Relaxed point defects in Be2Sn2AsP3 (C2)

Each is one defect in a periodic cell, named by the atoms that it adds and removes. Nearby atoms may have rearranged, and its site needn't be the most stable one. Unless it was free, the lattice is the bulk crystal's, which may come from another functional.

Cu in place of one Be atom (As16Be31CuP48Sn32, charge +1), relaxed in r2SCAN:
128
Lattice="4.8297 10.9181 -9.7909 -4.8297 10.9181 9.7909 14.6548 0 -4.9062" pbc="T T T"
P 18.185 9.892 -12.198
Be 16.388 10.953 -11.681
P 14.717 9.601 -11.26
Sn 12.795 11.002 -10.425
As 10.973 9.284 -9.799
Sn 15.221 8.266 -9.176
Sn 9.121 10.976 -9.182
Sn 15.214 13.736 -9.167
P 13.288 6.873 -8.339
P 7.236 9.554 -8.318
P 13.288 12.333 -8.334
Be 11.589 8.202 -7.901
Cu 5.483 10.895 -7.882
Be 11.586 13.66 -7.9
P 15.851 4.438 -7.369
P 15.851 9.882 -7.351
P 9.746 7.148 -7.344
P 9.734 12.605 -7.349
P 15.851 15.351 -7.342
Be 14.012 5.475 -6.804
Be 7.923 8.188 -6.788
Be 14.012 10.931 -6.798
Be 7.905 13.662 -6.822
Be 14.014 16.399 -6.792
P 12.31 4.152 -6.374
P 6.191 6.883 -6.362
P 12.317 9.598 -6.365
P 12.314 15.06 -6.357
P 6.205 12.347 -6.291
Sn 10.394 5.54 -5.53
Sn 4.252 8.277 -5.525
Sn 10.385 10.991 -5.53
Sn 4.258 13.729 -5.509
Sn 10.381 16.456 -5.539
As 14.64 1.122 -4.943
As 8.538 3.844 -4.896
As 2.418 6.555 -4.887
As 8.547 9.288 -4.882
As 2.411 12.029 -4.876
As 8.534 14.743 -4.89
Sn 12.802 2.811 -4.299
Sn 6.677 5.545 -4.28
Sn 12.8 8.26 -4.281
Sn 12.812 13.721 -4.276
Sn 6.681 16.45 -4.278
Sn 12.814 19.196 -4.273
Sn 6.694 10.989 -4.247
P 10.867 1.427 -3.441
P 4.751 4.146 -3.433
P 10.873 6.867 -3.436
P 4.751 9.601 -3.422
P 10.876 12.327 -3.442
P 4.747 15.07 -3.417
P 10.871 17.79 -3.443
Be 9.163 2.752 -3.008
Be 3.052 5.477 -3.002
Be 9.17 8.194 -2.994
Be 3.047 10.93 -2.993
Be 9.169 13.646 -3.005
Be 3.046 16.39 -2.995
Be 9.173 19.12 -3.011
P 7.316 1.699 -2.454
P 13.434 4.415 -2.456
P 13.434 9.88 -2.461
P 13.44 15.343 -2.46
P 7.325 18.068 -2.461
P 7.314 7.151 -2.449
P 7.321 12.614 -2.43
Be 5.48 2.747 -1.899
Be 11.598 5.467 -1.904
Be 5.479 8.2 -1.892
Be 11.599 10.929 -1.901
Be 5.479 13.662 -1.895
Be 11.606 16.396 -1.912
Be 5.489 19.115 -1.906
P 3.779 1.409 -1.461
P 9.895 4.143 -1.466
P 3.78 6.869 -1.461
P 9.904 9.596 -1.465
P 3.779 12.334 -1.46
P 9.902 15.066 -1.483
P 3.793 17.783 -1.471
Sn 1.842 2.813 -0.654
Sn 7.971 5.541 -0.63
Sn 1.849 8.265 -0.627
Sn 7.978 10.991 -0.628
Sn 1.848 13.731 -0.623
Sn 7.971 16.457 -0.638
Sn 1.877 19.19 -0.627
As 6.125 3.833 0.004
As 0.004 6.56 0.007
As 6.127 9.293 0.008
As 0.009 12.019 0.006
As 6.127 14.754 0.005
As 0.018 17.499 0.015
Sn 4.265 5.532 0.621
Sn 10.394 8.263 0.619
Sn 4.267 10.995 0.624
Sn 10.392 13.731 0.604
Sn 4.275 16.459 0.623
P 8.457 12.341 1.446
P 2.327 4.137 1.451
P 8.458 6.876 1.463
P 2.334 9.6 1.462
P 2.34 15.069 1.461
Be 0.625 5.464 1.899
Be 6.755 8.203 1.896
Be 0.631 10.93 1.902
Be 6.751 13.66 1.894
Be 0.635 16.395 1.903
P 4.897 7.157 2.443
P 11.025 9.887 2.442
P 4.898 12.617 2.442
Be 3.056 8.2 3
Be 9.181 10.945 2.96
Be 3.061 13.667 2.998
P 1.36 6.867 3.429
P 7.489 9.612 3.434
P 1.367 12.331 3.429
Sn -0.565 8.27 4.266
Sn 5.554 11.007 4.262
Sn -0.558 13.73 4.267
As -2.405 6.56 4.904
As 3.713 9.295 4.894
As -2.406 12.025 4.9
Sn 1.854 10.999 5.516
P -0.075 9.601 6.356
Be -1.779 10.93 6.789

Cu in place of one Be atom (As16Be31CuP48Sn32, atomic moments summing to 0.6 μB), relaxed in r2SCAN:
128
Lattice="4.8297 10.9181 -9.7909 -4.8297 10.9181 9.7909 14.6548 0 -4.9062" pbc="T T T"
P 18.193 9.883 -12.212
Be 16.391 10.939 -11.682
P 14.721 9.592 -11.265
Sn 12.802 10.992 -10.426
As 10.975 9.28 -9.802
Sn 15.223 8.261 -9.179
Sn 9.121 10.971 -9.177
Sn 15.223 13.729 -9.171
P 13.293 6.867 -8.338
P 7.238 9.548 -8.329
P 13.292 12.329 -8.34
Be 11.591 8.199 -7.899
Cu 5.486 10.896 -7.885
Be 11.586 13.657 -7.898
P 15.857 4.43 -7.368
P 15.854 9.875 -7.355
P 9.736 12.602 -7.353
P 9.748 7.146 -7.349
P 15.853 15.345 -7.349
Be 14.014 5.466 -6.8
Be 7.92 8.183 -6.79
Be 14.014 10.926 -6.799
Be 7.903 13.66 -6.805
Be 14.014 16.394 -6.793
P 12.314 4.141 -6.373
P 6.194 6.877 -6.368
P 12.32 9.595 -6.368
P 12.318 15.054 -6.365
P 6.208 12.347 -6.301
Sn 10.393 5.533 -5.536
Sn 4.256 8.274 -5.531
Sn 10.382 10.985 -5.532
Sn 4.265 13.721 -5.512
Sn 10.387 16.45 -5.537
As 14.639 1.108 -4.959
As 8.541 3.834 -4.898
As 2.424 6.552 -4.89
As 8.544 9.283 -4.888
As 2.415 12.02 -4.885
As 8.541 14.743 -4.893
Sn 12.814 2.8 -4.299
Sn 6.682 5.541 -4.284
Sn 12.804 8.257 -4.283
Sn 6.693 10.992 -4.256
Sn 12.813 13.72 -4.28
Sn 6.685 16.448 -4.277
Sn 12.814 19.19 -4.272
P 10.872 1.418 -3.447
P 4.756 4.139 -3.437
P 10.875 6.861 -3.442
P 4.753 9.596 -3.43
P 10.879 12.323 -3.445
P 4.75 15.065 -3.425
P 10.875 17.783 -3.447
Be 9.166 2.743 -3.005
Be 3.052 5.471 -3
Be 9.171 8.192 -2.997
Be 3.048 10.928 -2.993
Be 9.171 13.649 -3.001
Be 3.05 16.386 -2.994
Be 9.173 19.113 -3.008
P 7.319 1.691 -2.454
P 13.439 4.409 -2.46
P 7.317 7.145 -2.454
P 13.438 9.875 -2.461
P 13.44 15.339 -2.462
P 7.327 18.063 -2.461
P 7.323 12.61 -2.439
Be 5.477 2.735 -1.897
Be 11.6 5.46 -1.903
Be 5.478 8.194 -1.894
Be 11.599 10.924 -1.9
Be 5.479 13.659 -1.893
Be 11.602 16.389 -1.905
Be 5.487 19.108 -1.903
P 3.78 1.401 -1.463
P 9.899 4.134 -1.472
P 3.782 6.861 -1.466
P 9.906 9.589 -1.469
P 3.782 12.327 -1.465
P 9.904 15.058 -1.482
P 3.793 17.775 -1.477
Sn 1.836 2.798 -0.65
Sn 7.972 5.533 -0.634
Sn 1.854 8.259 -0.629
Sn 7.976 10.988 -0.635
Sn 1.852 13.725 -0.628
Sn 7.973 16.452 -0.636
Sn 1.877 19.182 -0.628
As 6.127 3.826 -0.002
As 0.008 6.555 0.003
As 6.128 9.286 0
As 0.012 12.014 0.002
As 6.128 14.749 0.002
As 0.016 17.49 0.008
Sn 4.268 5.526 0.619
Sn 10.399 8.259 0.619
Sn 4.273 10.991 0.621
Sn 10.393 13.726 0.607
Sn 4.277 16.455 0.621
P 2.331 4.128 1.448
P 8.456 12.332 1.439
P 8.46 6.87 1.454
P 2.339 9.596 1.459
P 2.341 15.063 1.456
Be 0.629 5.461 1.9
Be 6.754 8.198 1.896
Be 0.633 10.926 1.902
Be 6.752 13.659 1.895
Be 0.634 16.392 1.901
P 4.901 7.148 2.439
P 11.026 9.88 2.439
P 4.901 12.61 2.44
Be 3.059 8.193 3
Be 9.177 10.937 2.96
Be 3.062 13.661 2.998
P 1.363 6.86 3.426
P 7.489 9.598 3.426
P 1.369 12.324 3.427
Sn -0.563 8.26 4.266
Sn 5.557 10.995 4.259
Sn -0.558 13.724 4.264
As -2.404 6.553 4.899
As 3.714 9.287 4.891
As -2.404 12.019 4.898
Sn 1.859 10.993 5.515
P -0.072 9.596 6.353
Be -1.779 10.927 6.793
